Relaxed structures from a DFT study of a Si vacancy near the interface of SiO2 on the polar faces of 4H-SiC

They can include metastable forms and reference structures, such as a clean host or a free molecule. Learned potentials proposed many of the starting structures, and made any amorphous part.

A periodic cell (C91H8O63Si119), relaxed in r2SCAN:
281
Lattice="11.0972 0 0 -0.4268 11.089 0 -0.8096 0.6209 25.9901" pbc="T T T"
C 4.09 4.614 0.502
C 4.963 1.621 0.643
C 3.216 7.595 0.591
C 0.998 5.283 0.747
C 6.199 6.846 0.7
C 8.316 9.013 0.717
C 2.355 10.541 0.75
C 10.887 0.091 0.78
C 7.994 1.02 0.753
C 1.913 2.354 0.783
C 10.041 3.026 0.808
C 7.064 3.872 0.779
C 9.212 6.048 0.829
C 0.213 8.267 0.798
C 5.347 9.802 0.79
Si 3.655 2.88 1.236
Si 2.784 5.834 1.16
Si 6.626 2.158 1.35
Si 5.769 5.114 1.291
Si 4.914 8.066 1.318
Si 1.941 8.786 1.297
Si 7.077 10.303 1.297
Si 1.494 0.624 1.403
Si 0.632 3.556 1.4
Si 8.765 4.298 1.403
Si 7.892 7.309 1.372
Si 10.03 9.483 1.399
Si 4.07 11.028 1.353
Si 9.664 1.335 1.521
Si -0.203 6.574 1.455
C 2.776 5.82 3.117
C 6.622 2.138 3.238
C 3.647 2.884 3.166
C 5.756 5.102 3.195
C 4.919 8.053 3.202
C 1.987 8.747 3.155
C 7.089 10.295 3.223
C 4.074 11.026 3.23
C 1.511 0.625 3.298
C 0.637 3.585 3.28
C 8.758 4.338 3.274
C -0.21 6.574 3.315
C 7.92 7.317 3.264
C 10.074 9.511 3.292
C 9.63 1.349 3.366
Si 5.335 3.378 3.842
Si 2.361 4.111 3.819
Si 4.468 6.331 3.814
Si 1.525 7.054 3.83
Si 6.617 8.557 3.844
Si 3.653 9.291 3.828
Si 6.208 0.415 3.863
Si 3.22 1.163 3.858
Si 0.24 1.859 3.935
Si 8.326 2.609 3.899
Si 10.462 4.839 3.901
Si 7.466 5.589 3.861
Si 0.747 9.926 3.905
Si 9.617 7.848 3.956
Si 8.798 10.697 3.966
C 5.323 3.385 5.744
C 2.338 4.138 5.732
C 4.447 6.348 5.719
C 1.477 7.124 5.726
C 6.569 8.563 5.742
C 3.605 9.331 5.72
C 6.191 0.417 5.754
C 3.202 1.176 5.758
C 0.208 1.863 5.808
C 8.32 2.594 5.778
C 10.437 4.89 5.777
C 7.459 5.603 5.751
C 9.589 8.022 5.881
C 8.821 10.598 5.889
Si 1.837 8.93 6.237
Si 9.596 1.332 6.41
Si 6.594 2.136 6.381
Si 3.613 2.909 6.389
Si 0.636 3.64 6.388
Si 8.733 4.353 6.378
Si 5.73 5.122 6.358
Si 2.748 5.874 6.373
Si -0.228 6.658 6.385
Si 7.853 7.356 6.385
Si 4.856 8.075 6.362
Si 7.012 10.257 6.417
Si 4.05 11.03 6.383
Si 1.517 0.708 6.468
C 9.599 9.443 6.595
C 9.904 9.527 8.112
C 5.702 5.12 8.24
C -0.238 6.596 8.246
C 7.822 7.333 8.249
C 1.844 8.849 8.187
C 1.451 0.689 8.317
C 9.554 1.397 8.268
C 6.563 2.135 8.261
C 3.59 2.898 8.285
C 0.621 3.641 8.26
C 8.712 4.361 8.251
C 2.73 5.859 8.266
C 4.848 8.079 8.255
C 6.976 10.286 8.297
C 4.01 11.033 8.28
Si 6.97 3.867 8.839
Si 9.133 6.122 8.826
Si 0.144 8.339 8.829
Si 7.847 0.923 8.921
Si 4.861 1.663 8.938
Si 1.883 2.422 8.931
Si 10.018 3.113 8.855
Si 4.007 4.625 8.913
Si 1.026 5.365 8.905
Si 6.123 6.839 8.889
Si 3.132 7.599 8.867
Si 8.244 9.046 8.902
Si 5.273 9.795 8.922
Si 2.302 10.534 8.903
Si 10.391 11.246 8.869
C 10.025 3.104 10.714
C 6.956 3.86 10.69
C 9.13 6.129 10.673
C 0.15 8.326 10.741
C 7.848 0.932 10.828
C 1.88 2.426 10.833
C 4.007 4.625 10.82
C 1.021 5.358 10.813
C 6.129 6.841 10.784
C 3.148 7.59 10.79
C 8.261 9.053 10.798
C 5.277 9.795 10.824
C 2.3 10.536 10.79
C -0.702 11.267 10.771
C 4.852 1.663 10.867
Si 8.705 4.364 11.106
Si 1.439 0.683 11.394
Si 9.56 1.43 11.445
Si 5.74 5.104 11.392
Si 2.732 5.863 11.443
Si -0.289 6.583 11.378
Si 7.847 7.308 11.389
Si 1.855 8.816 11.398
Si 9.978 9.552 11.39
Si 6.988 10.288 11.443
Si 6.578 2.175 11.455
Si 3.573 2.916 11.501
Si 0.576 3.637 11.46
Si 4.861 8.073 11.454
Si 3.991 11.01 11.477
C 8.71 4.349 12.83
C 1.445 0.687 13.256
C 5.785 5.09 13.273
C -0.314 6.552 13.285
C 7.868 7.28 13.286
C 1.843 8.808 13.278
C 9.985 9.568 13.261
C 6.99 10.289 13.331
C 9.558 1.46 13.429
C 6.592 2.186 13.387
C 0.537 3.64 13.413
C 2.753 5.874 13.354
C 4.885 8.065 13.4
C 3.989 10.991 13.399
C 3.555 2.933 13.463
Si 7.606 5.448 13.804
Si 9.565 7.826 13.846
Si 8.33 2.889 13.886
Si 10.168 4.809 13.851
Si 4.523 6.309 13.924
Si 1.389 7.087 13.89
Si 0.587 10.056 13.881
Si 8.7 10.786 13.932
Si 6.139 0.437 13.968
Si 3.132 1.158 13.958
Si 0.198 1.884 13.992
Si 5.32 3.422 13.968
Si 2.22 4.209 14.043
Si 6.63 8.536 13.966
Si 3.523 9.225 14.025
C 8.694 4.421 15.154
H 1.229 7.16 15.338
O 9.51 7.955 15.478
O 0.645 10.222 15.53
O 6.035 0.442 15.585
O 2.93 1.036 15.591
O 5.487 3.634 15.6
O 4.763 6.173 15.555
O 6.959 8.573 15.6
O 3.296 8.948 15.644
O 8.707 10.528 15.565
O 0.405 1.668 15.654
O 1.974 4.492 15.663
Si 8.459 9.016 16.134
Si 1.507 0.552 16.223
H 8.676 4.463 16.241
Si 5.164 4.926 16.524
Si 6.205 0.75 17.148
H 10.376 1.758 17.084
Si 2.378 5.141 17.102
O 2.418 6.758 17.096
Si 3.062 8.252 17.108
O 7.427 1.791 17.324
O 3.86 4.58 17.415
O 4.864 1.448 17.749
O 6.258 5.293 17.651
O 8.737 8.962 17.701
O 4.529 8.184 17.773
O 1.207 11.51 17.824
O 9.997 1.531 17.945
O 6.072 10.406 17.862
O 2.083 9.116 18.065
O 1.484 4.586 18.333
Si 8.592 2.157 18.386
O 8.713 3.779 18.518
Si 5.565 9.067 18.63
O 8.942 6.485 18.703
Si 8.378 7.991 18.939
Si 1.471 10.335 18.941
O 6.764 8.065 19.043
Si 4.543 2.216 19.145
Si 5.871 5.043 19.248
O 2.979 2.599 19.275
O 5.478 3.486 19.4
Si 8.693 5.08 19.487
O 0.059 10.016 19.647
Si 1.872 3.703 19.653
H 4.819 5.936 19.726
O 8.159 1.456 19.782
O 4.837 9.556 19.973
O 7.215 5.234 20.133
O 0.516 3.001 20.197
O 2.498 10.679 20.169
O 4.963 1.17 20.297
O 9.035 8.596 20.272
O 9.787 4.869 20.652
Si 4.054 10.769 20.673
Si 10.088 9.69 20.816
O 2.437 4.643 20.878
Si 8.673 1.166 21.282
Si -0.522 3.606 21.301
O 9.26 10.989 21.313
O 9.522 2.476 21.741
O 1.062 6.692 21.749
O -0.232 9.015 22.069
O 7.358 0.922 22.213
Si 1.661 5.243 22.178
O 4.528 10.664 22.221
O 0.413 4.22 22.498
Si 0.21 7.634 22.755
Si 5.638 11.504 23.072
O 9.989 6.789 23.221
O 2.551 5.502 23.508
O 5.247 1.552 23.846
O 1.18 7.92 24.026
O 8.862 4.444 24.124
O 4.134 3.689 24.214
O 3.99 8.182 24.247
O 9.807 2.022 24.337
O 5.106 5.977 24.313
O 6.723 8.231 24.286
O 2.43 10.111 24.33
O 8.737 10.37 24.346
O 6.186 10.628 24.303
O 0.03 11.217 24.338
O 2.645 1.579 24.364
Si 9.614 5.867 24.489
Si 3.704 5.164 24.604
Si 2.49 8.548 24.741
Si 4.1 2.196 24.751
Si 5.362 7.5 24.819
Si 7.348 9.66 24.848
Si 1.533 11.308 24.9
Si 9.668 11.612 24.902
Si 8.832 3.103 25.068
O 7.485 2.112 25.343
O -0.072 5.66 25.305
O 8.566 6.746 25.37
H 1.01 2.973 25.678
H 6.289 4.483 25.675
H -0.653 8.834 25.695
H 4.526 10.444 25.687

A periodic cell (C91H8O63Si119), relaxed in r2SCAN:
281
Lattice="11.0972 0 0 -0.4268 11.089 0 -0.8096 0.6209 25.9901" pbc="T T T"
C 4.045 4.625 0.504
C 4.918 1.626 0.643
C 3.152 7.616 0.624
C 10.837 0.105 0.74
C 7.947 1.031 0.724
C 0.956 5.291 0.72
C 6.139 6.854 0.69
C 8.259 9.015 0.677
C 1.87 2.371 0.763
C 10 3.041 0.776
C 7.019 3.881 0.772
C 9.167 6.056 0.805
C 0.17 8.276 0.774
C 5.285 9.806 0.768
C 2.3 10.551 0.751
Si 3.611 2.887 1.233
Si 2.737 5.844 1.166
Si 7.017 10.309 1.249
Si 6.584 2.165 1.341
Si 5.723 5.12 1.288
Si 7.836 7.312 1.335
Si 4.858 8.076 1.324
Si 1.874 8.811 1.336
Si 9.969 9.488 1.333
Si 1.44 0.647 1.376
Si 0.589 3.57 1.382
Si 8.725 4.305 1.385
Si -0.24 6.578 1.421
Si 4.018 11.033 1.354
Si 9.621 1.352 1.482
C 2.733 5.835 3.123
C 6.586 2.139 3.229
C 3.605 2.885 3.164
C 5.714 5.1 3.191
C 7.854 7.309 3.216
C 4.853 8.065 3.209
C 1.874 8.802 3.231
C 9.979 9.509 3.197
C 7.018 10.297 3.169
C 4.019 11.026 3.234
C 1.445 0.65 3.265
C 9.593 1.37 3.319
C 0.602 3.605 3.264
C 8.725 4.341 3.26
C -0.239 6.57 3.276
Si 6.163 0.415 3.847
Si 5.3 3.372 3.838
Si 2.327 4.117 3.819
Si 7.429 5.583 3.843
Si 4.432 6.331 3.817
Si 1.478 7.067 3.846
Si 6.569 8.56 3.819
Si 3.164 1.16 3.855
Si 0.196 1.889 3.919
Si 8.295 2.61 3.888
Si 10.431 4.85 3.891
Si 9.562 7.816 3.852
Si 3.576 9.301 3.859
Si 0.559 10.007 3.882
Si 8.722 10.72 3.863
C 6.192 0.393 5.741
C 5.312 3.362 5.742
C 2.335 4.121 5.733
C 7.458 5.595 5.736
C 4.441 6.335 5.723
C 1.478 7.074 5.744
C 9.592 8.005 5.75
C 6.555 8.552 5.72
C 3.149 1.133 5.761
C 0.192 1.907 5.796
C 8.321 2.575 5.776
C 10.429 4.901 5.775
C 3.543 9.307 5.756
C 0.362 9.956 5.833
C 8.845 10.586 5.763
C 9.909 9.491 6.114
Si 7.873 7.357 6.336
Si 1.411 0.629 6.415
Si 9.615 1.299 6.392
Si 6.598 2.116 6.374
Si 3.597 2.875 6.384
Si 0.627 3.652 6.382
Si 8.738 4.341 6.37
Si 5.73 5.109 6.354
Si 2.748 5.845 6.379
Si -0.245 6.671 6.374
Si 4.847 8.065 6.361
Si 1.813 8.803 6.396
Si 7.054 10.241 6.368
Si 4.036 11.012 6.383
C 8.753 4.335 8.247
C 5.733 5.111 8.238
C 7.863 7.321 8.213
C 1.509 0.685 8.3
C 9.639 1.276 8.272
C 6.61 2.118 8.258
C 3.625 2.891 8.283
C 0.643 3.661 8.262
C 2.754 5.857 8.278
C -0.235 6.713 8.254
C 4.881 8.068 8.257
C 1.906 8.832 8.282
C 7.039 10.271 8.261
C 4.064 11.028 8.282
Si 7.007 3.856 8.835
Si 9.176 6.122 8.82
Si 7.909 0.899 8.914
Si 4.904 1.658 8.937
Si 1.919 2.425 8.927
Si 10.065 3.058 8.853
Si 4.035 4.617 8.913
Si 1.037 5.409 8.911
Si 6.162 6.836 8.876
Si 3.18 7.58 8.917
Si 8.283 9.02 8.858
Si 5.326 9.779 8.912
Si 2.364 10.544 8.917
Si 0.177 8.505 8.967
Si -0.55 11.131 8.995
C 10.062 3.093 10.714
C 6.997 3.854 10.687
C 9.174 6.123 10.671
C 7.897 0.927 10.826
C 1.921 2.422 10.835
C 4.046 4.622 10.823
C 1.055 5.361 10.822
C 6.179 6.84 10.776
C 3.2 7.582 10.824
C 0.205 8.314 10.84
C 8.334 9.056 10.771
C 5.33 9.791 10.819
C 2.345 10.538 10.81
C 4.895 1.66 10.868
C -0.644 11.287 10.864
Si 8.746 4.357 11.103
Si 1.497 0.691 11.437
Si 5.783 5.101 11.388
Si -0.251 6.574 11.41
Si 7.899 7.305 11.38
Si 1.913 8.816 11.44
Si 10.033 9.557 11.443
Si 7.041 10.288 11.434
Si 9.601 1.434 11.475
Si 6.621 2.17 11.453
Si 3.615 2.912 11.504
Si 0.614 3.632 11.459
Si 2.771 5.857 11.458
Si 4.914 8.069 11.462
Si 4.041 11.008 11.483
C 8.752 4.345 12.83
C 1.496 0.689 13.291
C 5.826 5.09 13.271
C -0.278 6.543 13.315
C 7.913 7.284 13.281
C 1.892 8.809 13.313
C 10.023 9.567 13.305
C 7.038 10.285 13.327
C 6.633 2.184 13.388
C 0.575 3.636 13.416
C 2.792 5.869 13.365
C 4.93 8.063 13.407
C 4.035 10.989 13.407
C 9.593 1.464 13.455
C 3.596 2.93 13.469
Si 7.647 5.448 13.799
Si 8.365 2.891 13.896
Si 10.205 4.803 13.863
Si 4.564 6.307 13.928
Si 1.43 7.082 13.909
Si 9.604 7.821 13.871
Si 0.631 10.056 13.912
Si 6.184 0.435 13.967
Si 3.182 1.157 13.98
Si 0.239 1.886 14.011
Si 5.361 3.422 13.968
Si 2.258 4.205 14.05
Si 6.672 8.534 13.965
Si 3.571 9.225 14.045
Si 8.737 10.788 13.956
C 8.723 4.423 15.157
H 1.271 7.154 15.356
O 9.533 7.946 15.503
O 6.07 0.432 15.584
O 2.979 1.038 15.614
O 5.524 3.634 15.601
O 4.799 6.171 15.559
O 6.988 8.569 15.601
O 0.685 10.226 15.558
O 8.729 10.529 15.588
O 0.447 1.677 15.674
O 2.002 4.488 15.667
O 3.345 8.95 15.664
Si 8.482 9.014 16.149
Si 1.549 0.561 16.241
H 8.699 4.468 16.242
Si 5.194 4.922 16.528
Si 6.227 0.746 17.148
H 10.408 1.754 17.111
Si 2.406 5.137 17.106
O 2.447 6.754 17.105
Si 3.085 8.25 17.122
O 7.451 1.786 17.312
O 3.887 4.573 17.415
O 4.889 1.452 17.748
O 6.282 5.291 17.659
O 8.748 8.967 17.716
O 1.661 0.43 17.842
O 4.544 8.177 17.8
O 6.084 10.403 17.869
O 10.014 1.524 17.965
O 2.092 9.113 18.07
O 1.505 4.584 18.332
Si 8.603 2.153 18.385
O 8.724 3.775 18.514
Si 5.581 9.067 18.645
O 8.952 6.483 18.696
Si 8.39 7.987 18.947
Si 1.479 10.331 18.948
Si 4.562 2.216 19.145
O 6.779 8.063 19.058
O 3.001 2.608 19.282
Si 5.889 5.041 19.255
O 5.501 3.482 19.406
Si 8.707 5.078 19.48
O 0.061 10.021 19.65
Si 1.886 3.705 19.656
H 4.835 5.93 19.732
O 8.144 1.453 19.773
O 4.854 9.559 19.988
O 7.234 5.233 20.138
O 0.532 2.995 20.195
O 2.503 10.67 20.177
O 4.97 1.165 20.295
O 9.05 8.583 20.282
O 9.809 4.87 20.636
Si 4.056 10.768 20.676
Si 10.088 9.696 20.818
O 2.432 4.656 20.881
Si 8.658 1.169 21.274
Si -0.516 3.601 21.289
O 9.242 10.988 21.305
O 9.517 2.477 21.716
O 1.04 6.701 21.749
O -0.235 9.032 22.077
O 7.342 0.937 22.21
Si 1.643 5.252 22.175
O 4.509 10.672 22.228
O 0.405 4.218 22.494
Si 0.182 7.638 22.754
Si 5.614 11.529 23.067
O 9.952 6.795 23.197
O 2.518 5.519 23.51
O 5.212 1.575 23.833
O 1.125 7.91 24.048
O 8.821 4.455 24.09
O 4.082 3.695 24.219
O 9.752 2.029 24.299
O 5.067 5.979 24.308
O 3.917 8.171 24.262
O 6.658 8.239 24.262
O 2.372 10.107 24.331
O 8.695 10.371 24.315
O 6.148 10.65 24.3
O -0.012 11.233 24.317
O 2.609 1.574 24.362
Si 9.578 5.872 24.464
Si 3.662 5.172 24.608
Si 4.06 2.2 24.749
Si 5.304 7.505 24.812
Si 2.425 8.552 24.764
Si 7.302 9.662 24.818
Si 1.484 11.311 24.898
Si 9.62 11.623 24.868
Si 8.787 3.117 25.036
O 7.435 2.135 25.317
O -0.107 5.655 25.279
O 8.532 6.755 25.345
H 0.977 3.001 25.658
H 6.243 4.491 25.667
H -0.64 8.838 25.67
H 4.435 10.436 25.666

A periodic cell (C91H8O63Si119, charge -1, net moment 3 μB), relaxed in r2SCAN:
281
Lattice="11.0972 0 0 -0.4268 11.089 0 -0.8096 0.6209 25.9901" pbc="T T T"
C 4.046 4.65 0.515
C 4.916 1.648 0.647
C 3.149 7.644 0.646
C 7.941 1.061 0.731
C 6.149 6.883 0.721
C 8.258 9.05 0.716
C 10.83 0.13 0.779
C 1.866 2.388 0.783
C 9.998 3.07 0.788
C 7.02 3.91 0.777
C 0.956 5.32 0.75
C 9.17 6.089 0.826
C 0.156 8.315 0.834
C 5.282 9.831 0.774
C 2.294 10.575 0.769
Si 3.609 2.908 1.246
Si 2.739 5.869 1.188
Si 6.581 2.194 1.347
Si 5.729 5.147 1.308
Si 4.863 8.105 1.347
Si 7.01 10.346 1.279
Si 1.434 0.665 1.412
Si 0.587 3.592 1.399
Si 8.725 4.338 1.395
Si 7.85 7.348 1.38
Si 1.87 8.838 1.371
Si 9.952 9.532 1.422
Si 4.015 11.055 1.365
Si 9.606 1.378 1.512
Si -0.244 6.61 1.464
C 2.744 5.854 3.135
C 6.577 2.173 3.225
C 3.606 2.905 3.17
C 5.725 5.13 3.204
C 4.868 8.09 3.225
C 7.001 10.342 3.176
C 4.009 11.05 3.237
C 1.439 0.662 3.296
C 9.574 1.417 3.333
C 0.605 3.623 3.272
C 8.725 4.384 3.261
C -0.237 6.601 3.32
C 7.884 7.354 3.267
C 1.878 8.824 3.262
C 9.96 9.566 3.298
Si 6.149 0.449 3.849
Si 5.3 3.401 3.845
Si 2.33 4.133 3.829
Si 4.445 6.358 3.832
Si 6.588 8.608 3.849
Si 3.159 1.179 3.867
Si 0.181 1.905 3.938
Si 8.283 2.658 3.885
Si 10.435 4.862 3.9
Si 7.442 5.625 3.864
Si 1.492 7.081 3.867
Si 3.592 9.321 3.872
Si 0.554 10.017 3.944
Si 9.594 7.873 3.953
Si 8.669 10.791 4.034
C 6.149 0.443 5.732
C 5.307 3.394 5.744
C 2.344 4.124 5.737
C 4.465 6.354 5.732
C 6.604 8.596 5.739
C 3.149 1.144 5.766
C 0.185 1.895 5.801
C 8.279 2.654 5.756
C 10.445 4.86 5.775
C 7.478 5.641 5.752
C 1.513 7.062 5.758
C 3.604 9.309 5.762
C 9.69 7.965 5.875
C 0.478 9.927 5.878
Si 9.516 1.315 6.331
Si 7.102 10.363 6.331
Si 1.424 0.634 6.413
Si 6.586 2.143 6.363
Si 3.602 2.881 6.381
Si 0.636 3.617 6.379
Si 8.735 4.363 6.369
Si 5.749 5.13 6.357
Si 2.782 5.835 6.383
Si -0.19 6.584 6.388
Si 7.907 7.398 6.373
Si 4.907 8.084 6.369
Si 1.912 8.78 6.405
Si 4.043 11.026 6.384
C 10.319 9.247 6.55
C 10.071 9.484 8.089
C 9.59 1.373 8.24
C 8.745 4.348 8.248
C 5.745 5.109 8.243
C 7.881 7.326 8.239
C 1.495 0.659 8.293
C 6.594 2.121 8.252
C 3.625 2.876 8.283
C 0.658 3.617 8.258
C 2.778 5.831 8.283
C -0.187 6.561 8.257
C 4.905 8.059 8.264
C 1.935 8.781 8.289
C 7.036 10.275 8.268
C 4.052 11.014 8.283
Si 10.053 3.082 8.829
Si 7.008 3.849 8.83
Si 9.181 6.103 8.82
Si 8.336 9.048 8.829
Si -0.654 11.231 8.834
Si 7.894 0.903 8.889
Si 4.899 1.643 8.929
Si 1.92 2.389 8.916
Si 4.052 4.599 8.911
Si 1.073 5.329 8.91
Si 6.183 6.83 8.881
Si 3.214 7.554 8.916
Si 0.226 8.281 8.883
Si 5.34 9.778 8.9
Si 2.352 10.512 8.908
C 10.069 3.082 10.702
C 7.001 3.84 10.686
C 9.18 6.106 10.671
C 7.891 0.915 10.811
C 1.922 2.396 10.826
C 4.056 4.598 10.824
C 1.071 5.329 10.822
C 6.185 6.823 10.783
C 3.212 7.555 10.824
C 0.212 8.284 10.781
C 8.333 9.042 10.753
C 5.327 9.773 10.819
C 2.346 10.512 10.8
C -0.654 11.242 10.754
C 4.896 1.64 10.864
Si 8.751 4.341 11.094
Si 1.483 0.657 11.388
Si 9.604 1.406 11.421
Si 6.623 2.153 11.44
Si 0.618 3.607 11.45
Si 5.79 5.085 11.386
Si -0.24 6.55 11.39
Si 7.905 7.297 11.367
Si 1.915 8.788 11.412
Si 10.033 9.529 11.381
Si 7.044 10.269 11.412
Si 3.616 2.889 11.493
Si 2.782 5.831 11.454
Si 4.92 8.053 11.458
Si 4.042 10.986 11.47
C 8.757 4.328 12.821
C 1.487 0.664 13.255
C 5.832 5.071 13.272
C -0.268 6.524 13.298
C 7.919 7.266 13.274
C 1.894 8.785 13.292
C 10.033 9.548 13.257
C 7.04 10.267 13.314
C 9.602 1.439 13.416
C 6.636 2.166 13.381
C 0.581 3.614 13.411
C 2.8 5.847 13.365
C 4.935 8.044 13.408
C 4.035 10.97 13.399
C 3.598 2.909 13.462
Si 10.212 4.782 13.85
Si 7.654 5.43 13.791
Si 9.613 7.806 13.842
Si 8.374 2.867 13.872
Si 4.57 6.289 13.923
Si 1.436 7.062 13.896
Si 0.632 10.033 13.879
Si 8.746 10.767 13.917
Si 6.187 0.416 13.955
Si 3.176 1.135 13.953
Si 0.238 1.861 13.984
Si 5.364 3.401 13.959
Si 2.262 4.182 14.043
Si 6.679 8.518 13.955
Si 3.572 9.206 14.029
C 8.736 4.398 15.146
H 1.275 7.137 15.344
O 9.554 7.941 15.477
O 0.682 10.2 15.531
O 6.077 0.424 15.578
O 2.967 1.016 15.589
O 5.524 3.611 15.597
O 4.801 6.153 15.559
O 7.003 8.559 15.594
O 8.75 10.515 15.556
O 0.437 1.647 15.652
O 2.008 4.466 15.666
O 3.339 8.935 15.653
Si 8.502 9.005 16.123
Si 1.541 0.534 16.215
H 8.714 4.44 16.232
Si 5.198 4.901 16.519
Si 6.224 0.746 17.137
H 10.4 1.732 17.093
Si 2.413 5.12 17.1
O 2.458 6.737 17.103
Si 3.087 8.238 17.11
O 7.447 1.785 17.318
O 3.894 4.556 17.415
O 4.885 1.455 17.736
O 6.288 5.272 17.651
O 8.767 8.958 17.694
O 4.547 8.177 17.791
O 1.235 11.497 17.819
O 6.081 10.408 17.87
O 10.014 1.517 17.955
O 2.092 9.094 18.065
O 1.513 4.575 18.332
Si 8.607 2.15 18.384
O 8.735 3.772 18.512
Si 5.585 9.065 18.637
O 8.96 6.48 18.694
Si 8.402 7.988 18.93
Si 1.486 10.321 18.935
O 6.79 8.065 19.038
Si 4.563 2.21 19.14
Si 5.893 5.032 19.245
O 3.003 2.602 19.293
O 5.501 3.476 19.409
Si 8.712 5.075 19.478
Si 1.89 3.705 19.663
H 4.842 5.928 19.718
O 0.071 10.024 19.65
O 8.156 1.459 19.778
O 4.865 9.545 19.988
O 7.237 5.228 20.129
O 0.534 2.997 20.201
O 2.518 10.663 20.16
O 4.983 1.154 20.28
O 9.059 8.588 20.265
O 9.809 4.867 20.639
Si 4.069 10.76 20.672
Si -1.003 9.697 20.816
O 2.433 4.662 20.884
Si 8.662 1.17 21.282
Si -0.512 3.602 21.299
O 9.244 10.986 21.302
O 9.526 2.475 21.727
O 1.043 6.707 21.76
O -0.231 9.034 22.075
O 7.341 0.943 22.21
Si 1.65 5.259 22.185
O 4.521 10.672 22.224
O 0.412 4.222 22.498
Si 0.19 7.647 22.771
Si 5.613 11.538 23.078
O 9.959 6.81 23.211
O 2.527 5.525 23.515
O 5.195 1.585 23.821
O 8.829 4.482 24.104
O 1.139 7.928 24.054
O 4.098 3.717 24.229
O 9.753 2.051 24.329
O 5.066 6.014 24.324
O 3.921 8.202 24.294
O 6.66 8.27 24.293
O 2.362 10.132 24.344
O 8.694 10.396 24.343
O 6.153 10.675 24.314
O -0.02 11.257 24.342
O 2.604 1.597 24.372
Si 9.579 5.901 24.491
Si 3.67 5.192 24.627
Si 4.058 2.22 24.759
Si 5.309 7.534 24.847
Si 2.426 8.581 24.792
Si 7.304 9.691 24.859
Si 1.477 11.336 24.921
Si 9.616 11.645 24.91
Si 8.787 3.144 25.058
O 7.428 2.168 25.321
O -0.106 5.697 25.304
O 8.537 6.794 25.364
H 0.969 3.003 25.678
H 6.245 4.525 25.673
H -0.684 8.896 25.728
H 4.429 10.455 25.673
